Hexagonal Ba2Zn3Si from first principles

Ba2Zn3Si was built from Ba2Ga3Si (P-6m2; itself a constructed crystal) by replacing Ga by Zn.

We optimised the atoms and lattice with plane-wave r2SCAN, keeping the symmetry. For comparison we relaxed it with the hybrid HSE06.

Computing times, on virtual CPUs of a shared AMD EPYC server
Method | k-points | One run
r2SCAN | 11×11×4 | 68 s on 1 CPU
r2SCAN+SOC | 11×11×4 | 2 min on 1 CPU
HSE06 | 9×9×3 | 50 s on 4 CPUs
HISS+SOC | 9×9×3 | 2.2 min on 16 CPUs
One run is the wall time to compute the 6-atom cell from scratch, at fixed geometry with those k-points, plus any analysis of its bands, orbitals and charges, which differs between methods.

The plasma energy is the unscreened one, from the bands' slopes on the Fermi surface, which was sampled on a fine grid of its own, and not on the k-mesh. It is not the plasmon's energy, which is shifted by transitions between bands. Among metals that have been measured, Drude fits to optical data mostly come within 10% of such values for simple and noble metals. They are up to about 40% lower for transition metals and their compounds, and lower still for strongly correlated ones. The mean over directions is a root mean square, and can be far from the value in any one direction: here the values in the basal plane and along c differ by a factor of up to 2.4. The resistivity is only the part that phonons cause in a perfect, ordered crystal, by the Boltzmann equation with harmonic phonons and no thermal expansion. In tests, half of 74 compounds measured 1.1 to 2 times r2SCAN's value, or 1.2 to 2.1 times PBEsol's, in part from their defects. A quarter measured more, carbides often several times as much, and a few about a third less than was computed. The mean over directions is the inverse of the mean conductivity, and is near a polycrystal's value. HSE06 tends to make a metal's bands too wide and its moments too large, so a GGA is often nearer to measurement.

The crystal is hexagonal (P-6m2). Its primitive cell in extended XYZ format, in Å:
6
Lattice="4.3591 0 0 -2.1796 3.7751 0 0 0 10.1072" pbc="T T T"
Si 2.18 1.258 5.054
Zn 0 2.517 0
Zn 0 2.517 5.054
Zn 2.18 1.258 0
Ba 0 0 2.623
Ba 0 0 7.485

Formation energy (eV/atom): r2SCAN gives −0.322, HSE06 gives −0.272
Volume per atom (Å³): r2SCAN gives 27.72, HSE06 gives 28.48
Resistivity from phonons at 300 K (mean over directions), in μΩ cm: r2SCAN gives 40.3
Drude plasma energy (mean over directions), in eV: r2SCAN gives 3.65

It has no band gap in r2SCAN. It has none in HSE06 or HISS+SOC either.

At 0 K, r2SCAN finds no imaginary vibration in a supercell of 192 atoms.